Relaxed structures: amorphous Zr69Sr18Ti13 oxide

A learned potential made each cell by melting and quenching, and DFT then relaxed it at 0 K.

A cell of the glass, with its volume free (O64Sr6Ti5Zr24), relaxed in r2SCAN+rVV10:
99
Lattice="10.9641 0 0 0 10.9641 0 0 0 10.9641" pbc="T T T"
O 5.292 1.596 0.109
O 9.038 5.262 0.25
Zr 10.069 3.441 0.43
O 0.99 4.241 0.393
Zr 2.701 8.513 0.435
Ti 8.381 9.345 0.498
O 6.909 8.352 0.584
O 7.427 3.177 1.025
O 1.532 6.988 1.05
O 1.884 10.541 0.958
Zr 3.571 1.021 1.076
Zr 2.556 5.092 1.319
O 6.305 5.542 1.338
O 8.138 0.221 1.407
O 9.806 9.029 1.638
O 10.765 1.892 1.757
O 3.721 3.142 1.834
Zr 5.486 7.598 1.788
Zr 10.82 10.781 1.755
Ti 8.157 5.259 1.881
O 3.894 9.085 2.15
O 3.953 6.258 2.171
Zr 5.856 3.491 2.431
O 9.666 4.112 2.413
O 8.447 6.828 2.724
O 5.902 1.543 2.861
O 3 0.849 3.058
Sr 10.942 7.306 3.09
O 6.903 9.366 3.14
O 0.796 9.737 3.367
Zr 7.439 0.391 3.514
O 7.213 4.471 3.514
O 2.163 4.822 3.475
O 9.679 0.292 3.584
Zr 10.148 2.524 3.773
Zr 2.969 2.799 3.798
Zr 2.87 9.755 3.848
O 5.621 7.085 3.897
O 4.631 4.093 4.183
Zr 3.788 6.17 4.208
Zr 7.509 7.839 4.281
O 8.24 2.202 4.379
O 2.654 7.804 4.43
O 1.146 2.457 4.5
O 9.399 8.624 4.755
O 4.426 10.159 4.996
O 9.922 4.094 5.06
Zr 10.631 10.285 5.176
Zr 7.942 4.136 5.423
O 8.348 6.296 5.5
O 7.083 10.882 5.513
O 1.669 10.33 5.682
O 3.362 2.377 5.787
O 0.339 6.94 5.79
O 6.22 2.771 5.895
O 10.611 1.169 5.972
Sr 1.063 4.711 5.953
O 3.473 5.539 6.137
Ti 9.757 7.502 6.335
O 6.908 8.285 6.339
Ti 5.482 9.721 6.355
Zr 1.737 1.266 6.526
Zr 4.659 3.906 6.453
O 6.384 5.107 6.791
Zr 7.158 1.379 6.994
O 10.283 9.176 7.126
O 8.517 3.099 7.169
Sr 2.29 7.855 7.211
Ti 7.213 6.683 7.347
O 4.499 8.662 7.345
O 1.145 2.927 7.574
O 5.593 0.121 7.713
O 8.792 0.614 7.823
O 9.053 6.7 7.859
O 2.902 0.574 8.063
Zr 10.088 2.331 8.124
O 0.354 0.544 8.341
O 4.011 3.316 8.342
O 1.6 5.7 8.439
O 6.497 2.126 8.938
O 6.472 6.813 8.901
Zr 9.674 10.159 8.91
Zr 4.513 1.404 9.079
Zr 1.928 4.02 9.322
O 10.693 3.873 9.36
Sr 5.702 9.018 9.471
O 1.775 8.898 9.586
Sr 10.59 6.519 9.844
Zr 1.719 10.941 9.754
Sr 5.823 4.794 9.964
O 9.266 8.521 10.016
O 7.761 10.502 9.965
O 9.174 2.074 10.085
O 2.565 1.866 10.429
O 3.881 10.593 10.376
O 3.439 4.802 10.545
O 10.681 10.752 10.627
Zr 7.391 1.448 10.827
O 4.387 7.65 10.954

A cell of the glass, with its volume free (O65Sr7Ti4Zr25), relaxed in r2SCAN+rVV10:
101
Lattice="11.0529 0 0 0 11.0529 0 0 0 11.0529" pbc="T T T"
O 0.544 8.608 0.143
Ti 1.594 1.091 0.313
O 10.535 5.016 0.338
O 8.627 0.724 0.577
Zr 3.787 6.934 0.653
O 2.373 10.553 0.738
O 8.123 3.502 0.869
O 7.365 9.175 0.943
Zr 9.27 9.784 0.923
Zr 4.161 3.512 1.221
Sr 4.936 10.176 1.245
O 1.798 6.658 1.463
O 5.77 1.522 1.574
O 2.114 4.046 1.605
O 9.863 7.753 1.601
O 4.811 5.357 1.862
O 1.113 1.466 2.008
Sr 9.875 2.268 2.104
Zr 0.72 8.314 2.132
O 4.133 8.12 2.206
Sr 8.641 5.694 2.353
O 10.575 10.226 2.497
Zr 1.536 5.267 3.118
O 4.357 3.151 3.252
O 10.658 4.312 3.358
Zr 6.395 2.079 3.463
O 1.921 9.284 3.494
Zr 1.125 0.154 3.576
O 6.816 6.649 3.634
O 8.127 1.111 3.746
O 0.346 6.985 3.668
O 6.881 3.94 3.802
Zr 5.225 5.36 3.848
O 3.251 6.235 3.898
O 4.855 10.13 3.931
O 8.206 9.117 4.162
Zr 3.635 8.32 4.325
O 2.746 0.914 4.489
O 10.786 1.424 4.506
O 1.921 3.933 4.612
Zr 9.143 10.683 4.813
O 5.456 1.69 5.174
Zr 3.499 2.751 5.183
Zr 10.891 3.427 5.185
O 0.031 9.907 5.202
Zr 7.219 7.706 5.254
O 5.21 7.676 5.462
Zr 0.386 7.788 5.494
Ti 4.498 10.981 5.468
O 4.58 4.416 5.588
O 2.234 7.557 6.003
O 3.249 9.793 5.981
O 0.086 5.668 6.063
O 7.623 5.953 6.149
O 9.255 3.71 6.233
O 9.493 7.789 6.301
Sr 6.751 3.637 6.588
O 1.123 2.837 6.703
O 8.549 10.441 6.682
O 5.692 10.367 6.755
Sr 1.399 0.193 6.874
O 3.579 1.49 6.928
Sr 2.537 5.343 7.056
Zr 9.381 5.676 7.09
Sr 4.321 8.449 7.815
O 4.458 6.202 8.111
Zr 9.487 8.982 8.065
O 10.664 1.27 8.209
O 4.83 3.526 8.217
O 7.42 8.49 8.245
O 0.479 9.268 8.258
Ti 0.4 2.923 8.398
Zr 6.791 10.586 8.364
O 10.309 4.324 8.652
O 9.78 6.919 8.654
O 7.401 4.91 8.774
Zr 3.862 1.965 8.901
O 2.118 3.487 8.94
O 8.699 10.794 9.13
O 2.418 0.332 9.179
O 5.829 1.154 9.357
Zr 5.377 5.116 9.379
O 8.453 2.408 9.569
Ti 9.785 1.035 9.811
O 1.167 6.219 9.761
O 5.814 9.585 9.803
Zr 1.732 9.598 9.929
Zr 8.811 4.4 10.202
O 3.24 8.348 10.244
O 9.245 8.712 10.219
Zr 7.178 8.03 10.325
O 0.257 2.52 10.457
Zr 10.474 6.965 10.592
Zr 1.463 4.516 10.685
O 3.537 5.02 10.714
O 5.604 6.816 10.664
O 11.047 11.035 10.749
O 5.651 3.509 10.84
O 8.348 6.298 10.916
Zr 6.97 1.975 10.991
O 3.154 2.135 11.007

A cell of the glass, with its volume free (O64Sr6Ti5Zr24), relaxed in r2SCAN+rVV10:
99
Lattice="10.8979 0 0 0 10.8979 0 0 0 10.8979" pbc="T T T"
O 2.781 6.67 0.041
O 8.214 0.506 0.233
O 6.165 2.65 0.248
O 9.818 2.383 0.433
O 8.494 4.533 0.428
O 8.993 8.519 0.476
O 3.625 3.641 0.597
O 0.989 4.379 0.604
Zr 1.815 10.686 0.822
O 3.351 9.527 0.941
Ti 4.643 1.858 0.959
Sr 4.9 5.639 0.983
Zr 8.476 6.538 0.986
Zr 1.07 6.525 1.134
O 1.443 1.899 1.203
Zr 7.95 2.515 1.266
O 5.684 0.523 1.625
O 0.956 8.564 1.567
O 10.553 10.726 1.66
Zr 8.502 10.102 1.777
Zr 4.969 9.495 2.052
Zr 2.335 3.701 2.314
O 10.184 6.301 2.262
O 3.868 2.143 2.647
Zr 10.812 1.598 2.714
O 1.778 5.628 2.745
O 8.522 1.075 2.79
O 9.76 3.316 2.869
O 7.064 3.459 2.926
O 7.836 6.761 2.928
O 4.969 7.566 2.901
O 6.964 9.345 2.9
O 1.839 10.757 2.903
O 4.07 4.657 3.112
Ti 0.434 9.445 3.169
O 9.559 8.907 3.323
O 1.5 2.569 3.777
O 4.359 10.286 3.855
Zr 9.778 6.949 4.078
Zr 3.067 0.941 4.21
Zr 5.463 3.736 4.188
Ti 8.677 3.452 4.325
Sr 3.184 6.65 4.341
Zr 6.508 7.609 4.286
O 0.934 8.071 4.306
O 10.792 0.263 4.36
Sr 6.704 0.461 4.427
O 6.138 5.535 4.808
O 4.832 1.876 4.957
O 9.01 5.074 4.958
O 7.167 2.875 5.387
O 8.281 7.482 5.631
O 9.649 2.496 5.728
O 6.509 9.316 5.688
O 10.798 6.449 5.957
O 5.003 7.337 5.959
Ti 10.093 0.493 6.09
O 2.552 1.361 6.081
O 4.29 4.138 6.134
O 2.736 9.319 6.322
O 8.293 0.26 6.421
O 10.292 9.418 6.418
Zr 1.112 8.095 6.495
O 2.48 6.595 6.807
Sr 0.984 3.299 6.948
Zr 5.402 5.58 6.894
Zr 4.725 9.165 6.904
Zr 4.374 2.146 6.963
Zr 9.138 5.97 7.01
Zr 8.239 9.168 6.987
Zr 7.936 3.021 7.305
O 7.303 5.051 7.316
O 4.783 0.191 7.513
O 0.054 0.895 7.599
O 6.088 2.616 7.921
O 9.695 4.362 8.137
O 9.128 7.547 8.21
O 6.566 8.764 8.235
Sr 2.267 10.863 8.252
O 2.99 2.457 8.371
O 1.075 8.034 8.598
O 8.47 1.92 8.843
O 4.778 6.094 8.782
O 4.027 8.516 8.754
Zr 2.724 6.599 8.871
O 9.045 10.012 8.907
O 1.826 4.792 9.008
O 0.392 2.542 9.439
Sr 6.428 0.495 9.481
Zr 9.91 0.93 9.733
Ti 5.72 7.991 9.67
Zr 10.209 8.538 9.677
Zr 2.247 3.045 10.127
O 0.563 10.324 10.073
Zr 10.237 4.203 10.26
O 10.335 6.418 10.532
O 3.395 1.081 10.65
O 6.731 6.777 10.77
O 5.827 9.244 10.89

A cell of the glass, with its volume free (O65Sr7Ti4Zr25), relaxed in r2SCAN+rVV10:
101
Lattice="11.0101 0 0 0 11.0101 0 0 0 11.0101" pbc="T T T"
Zr 10.993 5.68 0.263
O 9.237 1.19 0.627
O 1.628 4.36 0.57
O 0.984 7.561 0.615
O 9.228 6.527 0.839
O 4.349 0.753 0.903
O 10.171 3.724 0.919
Zr 0.009 0.397 1.046
O 2.03 10.461 1.01
O 7.332 9.744 1.238
O 4.202 6.082 1.317
Sr 5.073 3.772 1.578
Sr 5.848 7.71 1.633
Zr 0.919 3.575 2.336
O 7.438 4.92 2.338
Zr 1.493 8.731 2.252
O 10.664 9.802 2.291
O 6.394 1.808 2.423
O 3.682 8.786 2.371
Ti 8.751 6.024 2.522
Sr 8.625 2.704 2.568
O 10.777 5.395 2.62
Zr 3.829 10.782 2.566
O 0.087 1.752 2.665
O 2.838 3.107 2.726
O 7.915 7.663 3.067
Zr 7.579 9.851 3.19
O 1.56 7.195 3.435
O 5.674 10.266 3.549
O 2.059 10.34 3.689
O 8.112 0.58 3.979
O 5.164 3.508 4.019
O 4.003 1.082 4.25
Zr 6.091 1.542 4.325
O 1.188 4.175 4.531
O 9.126 5.866 4.476
Sr 3.764 7.357 4.515
Sr 10.445 0.157 4.565
Zr 0.233 6.13 4.626
Zr 3.191 3.234 4.704
O 6.276 6.39 4.994
Ti 7.935 7.114 5.124
O 7.834 9.007 5.177
O 10.661 8.064 5.314
Zr 2.611 0.004 5.544
O 1.786 1.893 5.538
O 7.211 2.942 5.514
Zr 5.845 4.484 5.749
O 3.823 5.114 5.661
O 9.808 2.288 5.832
O 1.719 6.692 5.926
O 2.841 8.994 6.114
O 4.572 2.718 6.363
O 0.807 10.533 6.417
Zr 0.432 3.188 6.455
O 10.672 5.134 6.611
Ti 0.9 8.533 6.555
O 6.584 0.618 6.706
O 9.172 10.976 6.877
O 8.24 6.86 6.953
Zr 7.466 9.805 6.99
O 3.965 11.005 6.968
Zr 8.246 1.927 7.123
O 5.649 8.786 7.205
Zr 2.749 5.835 7.417
O 2.088 3.921 7.519
O 6.21 5.035 7.639
Zr 4.835 1.527 7.934
O 10.796 8.94 8.012
O 4.359 6.887 8.126
O 1.945 7.74 8.055
Zr 3.79 9.142 8.101
O 0.476 2.035 8.226
Zr 9.529 5.664 8.214
Zr 10.76 0.019 8.309
O 8.734 3.683 8.264
Zr 6.458 7.132 8.389
O 6.517 2.382 8.605
O 7.72 8.871 8.706
O 1.969 10.342 8.933
O 9.063 1.128 9.01
O 4.683 10.803 9.341
O 3.423 2.193 9.359
Ti 6.764 4.187 9.354
O 7.842 5.839 9.423
O 2.45 5.435 9.469
O 10.603 6.876 9.539
Zr 1.731 3.409 9.564
O 10.801 4.364 9.558
Zr 1.088 8.502 9.746
O 5.238 4.645 10.149
O 3.186 8.383 10.116
Zr 9.442 2.787 10.217
O 5.814 7.45 10.263
O 10.751 10.13 10.29
Zr 2.985 0.422 10.413
Zr 3.985 6.43 10.441
Sr 8.843 8.575 10.734
O 1.187 1.697 10.81
O 7.593 3.253 10.803
Sr 6.722 0.739 11.003

A cell of the glass, with its volume free (O64Sr6Ti5Zr24), relaxed in r2SCAN+rVV10:
99
Lattice="10.863 0 0 0 10.863 0 0 0 10.863" pbc="T T T"
Ti 9.347 6.038 0.117
O 0.041 0.979 0.519
O 5.104 6.729 0.588
Zr 3.867 8.325 0.723
O 7.646 6.199 0.916
O 7.851 0.337 1.038
O 5.394 9.79 1.04
O 1.84 7.912 1.094
Zr 2.022 0.628 1.193
O 7.896 3.483 1.253
O 2.016 4.714 1.329
Ti 1.147 6.238 1.475
Zr 9.785 10.399 1.506
Sr 10.476 3.23 1.586
O 5.287 3.987 1.641
Zr 6.442 2.143 1.845
O 10.179 5.958 1.839
O 4.515 1.44 1.924
O 3.117 10.002 2.084
O 0.707 9.971 2.315
Zr 6.7 5.174 2.491
O 1.577 1.789 2.704
O 3.72 7.675 2.727
O 9.045 8.825 2.775
Zr 4.838 10.607 3.047
O 9.492 0.57 3.338
Sr 3.289 3.447 3.275
O 1.065 6.812 3.328
O 6.722 0.76 3.49
Zr 1.887 8.86 3.548
O 8.33 5.677 3.584
O 6.787 3.318 3.715
Zr 9.745 7.081 3.695
O 6.163 9.105 3.811
O 10.566 3.319 3.86
O 5.61 5.902 4.215
Zr 8.086 10.038 4.235
Zr 4.771 7.774 4.435
O 4.325 1.224 4.537
Zr 0.222 1.599 4.514
O 3.665 9.677 4.504
O 8.328 7.989 5.047
O 0.325 8.286 5.03
O 1.306 10.54 5.021
O 2.202 4.796 5.085
Zr 6.067 2.043 5.172
Sr 8.867 4.001 5.245
O 2.851 7.522 5.396
O 2.016 2.204 5.504
Ti 1.363 6.355 5.471
O 4.827 3.67 5.654
O 10.195 6.049 5.682
O 9.3 10.362 5.826
Zr 3.041 0.385 5.894
O 6.722 0.06 6.145
O 10.08 1.975 6.297
Zr 5.71 5.378 6.323
O 5.243 7.409 6.414
O 7.342 2.615 6.569
Ti 8.664 7.199 6.595
Zr 0.294 9.656 6.713
Zr 2.85 3.657 6.76
O 7.672 5.629 6.776
Zr 8.479 1.001 7.206
O 1.7 6.175 7.23
O 3.97 9.796 7.2
O 3.86 1.785 7.406
O 1.697 0.259 7.602
O 4.13 5.324 7.615
O 10.066 7.978 7.649
O 7.533 8.31 7.594
Zr 3.402 7.425 7.694
Zr 5.933 9.597 7.711
O 1.666 8.604 7.978
O 1.643 3.644 8.292
Sr 10.692 5.261 8.263
O 10.044 10.562 8.251
O 8.766 2.282 8.84
O 7.521 10.659 8.753
Zr 3.315 0.466 8.941
O 5.183 7.933 8.894
Sr 0.287 1.772 9.016
Zr 8.889 9.048 9.077
O 5.141 10.623 9.36
O 6.384 4.872 9.461
O 8.646 6.849 9.472
O 2.93 7.165 9.762
Zr 1.209 8.324 9.931
Zr 7.598 3.343 10.033
Zr 6.531 6.864 10.026
O 9.522 4.376 10.317
O 2.646 1.708 10.365
Sr 3.833 4.511 10.393
O 0.344 6.457 10.448
O 7.302 8.845 10.44
O 2.511 9.889 10.379
O 6.335 1.873 10.594
O 10.207 9.078 10.68
Ti 6.577 10.573 10.687

A cell of the glass, with its volume free (O64Sr6Ti5Zr24), relaxed in r2SCAN+rVV10:
99
Lattice="11.0673 0 0 0 11.0673 0 0 0 11.0673" pbc="T T T"
Zr 7.135 0.378 0.066
Zr 10.027 9.869 0.221
O 0.601 4.315 0.393
O 7.438 6.005 0.505
O 9.502 7.97 0.558
O 3.521 3.959 0.766
O 2.818 0.883 0.942
O 5.463 1.566 1.066
O 1.514 6.879 1.194
O 6.117 10.082 1.403
O 8.523 10.711 1.43
O 10.269 1.928 1.539
Zr 0.874 0.851 1.66
Zr 1.978 4.948 1.836
Sr 5.606 7.523 1.769
Ti 4.506 3.008 1.945
Zr 4.394 10.973 1.949
O 3.541 9.173 1.995
O 5.906 4.089 2.105
O 8.866 4.144 2.126
O 0.012 10.051 2.052
O 1.448 2.812 2.423
Sr 9.383 6.614 2.408
Ti 2.322 7.922 2.397
O 3.447 6.514 2.861
Zr 10.508 3.326 3.024
O 0.268 5.186 2.958
O 7.548 8.241 2.986
Zr 7.437 10.149 3.207
O 4.036 1.619 3.292
O 3.31 4.083 3.487
Zr 7.447 3.913 3.554
O 1.212 0.619 3.76
O 1.31 8.393 3.804
O 7.09 1.667 3.923
O 5.37 10.611 3.891
O 7.845 5.764 4.09
Zr 10.942 9.832 4.201
O 9.195 10.98 4.221
Zr 2.228 2.347 4.311
O 9.747 8.109 4.492
O 9.125 3.148 4.59
Zr 4.238 5.663 4.687
O 5.708 4.004 4.844
O 0.678 3.439 4.889
O 5.469 7.363 4.897
Zr 5.359 1.523 4.973
Sr 0.471 6.466 4.952
O 7.254 9.455 5.224
Zr 7.825 7.466 5.275
Zr 8.582 1.299 5.588
O 2.678 6.317 5.625
Zr 5.238 9.328 5.79
O 3.247 9.662 5.781
O 3.582 2.303 5.923
O 0.442 10.168 6.123
O 5.548 0.287 6.482
O 10.253 1.78 6.488
O 6.98 2.483 6.471
Ti 6.172 4.347 6.708
O 10.142 5.563 6.667
O 7.147 5.754 6.713
Zr 10.826 3.701 6.767
O 4.385 5.021 6.78
Ti 1.898 9.4 6.929
O 1.034 7.716 7.083
O 8.744 8.013 7.08
O 1.677 4.07 7.277
O 8.18 0.284 7.403
O 6.091 8.831 7.546
Zr 2.669 6.278 7.692
Zr 3.513 3.073 7.896
Zr 10.354 7.074 8.111
O 3.529 8.022 8.082
Zr 6.353 1.414 8.264
O 5.6 3.457 8.335
Zr 8.02 9.513 8.336
Sr 10.745 0.551 8.443
O 1.924 10.482 8.394
O 4.316 1.32 8.748
O 10.587 3.32 8.807
O 0.967 6.075 8.945
O 3.244 4.764 9.138
O 2.061 2.292 9.239
O 9.942 8.839 9.166
Zr 5.004 8.674 9.413
O 6.361 10.692 9.386
O 9.25 5.953 9.456
Zr 1.215 4.166 9.618
Zr 2.779 0.418 9.931
O 7.164 8.33 9.857
O 7.282 2.102 10.012
O 8.837 10.904 9.996
Sr 5.393 4.825 10.435
Ti 8.333 7.094 10.525
O 4.031 10.064 10.505
O 4.847 7.138 10.561
O 0.622 0.035 10.755
Sr 9.112 3.677 10.795
